Relaxed crystal structures

Sn7Ge3O20 (Cmmm), relaxed in r2SCAN:
{"group": "Cmmm", "cell": {"a": 6.597, "b": 6.585, "c": 15.52}, "sites": [["Ge", "2a", 0, 0, 0], ["Ge", "4l", 0, 0.5, 0.2992], ["Sn", "4l", 0, 0.5, 0.0995], ["Sn", "4k", 0, 0, 0.1985], ["Sn", "4k", 0, 0, 0.3961], ["Sn", "2c", 0.5, 0, 0.5], ["O", "4g", 0.2924, 0, 0], ["O", "8n", 0, 0.188, 0.0932], ["O", "8o", 0.3121, 0, 0.2052], ["O", "8n", 0, 0.2081, 0.2977], ["O", "8o", 0.312, 0, 0.3929], ["O", "4j", 0, 0.1927, 0.5]]}

Sn7Ge3O20 (P2/c), relaxed in r2SCAN:
{"group": "P2/c", "cell": {"a": 23.179, "b": 5.607, "c": 5.088, "beta": 89.54}, "sites": [["Ge", "2e", 0, 0.1493, 0.25], ["Ge", "4g", 0.2983, 0.3508, 0.7395], ["Sn", "4g", 0.0965, 0.3272, 0.7269], ["Sn", "4g", 0.2019, 0.1727, 0.2232], ["Sn", "4g", 0.3947, 0.1727, 0.2554], ["Sn", "2f", 0.5, 0.6753, 0.25], ["O", "4g", 0.0499, 0.3746, 0.3899], ["O", "4g", 0.0427, 0.1008, 0.9263], ["O", "4g", 0.1539, 0.1012, 0.5518], ["O", "4g", 0.1444, 0.3988, 0.0521], ["O", "4g", 0.2484, 0.1254, 0.8829], ["O", "4g", 0.2556, 0.3989, 0.4187], ["O", "4g", 0.3482, 0.1252, 0.5965], ["O", "4g", 0.3411, 0.3993, 0.0596], ["O", "4g", 0.4522, 0.3966, 0.423], ["O", "4g", 0.4432, 0.0999, 0.9286]]}
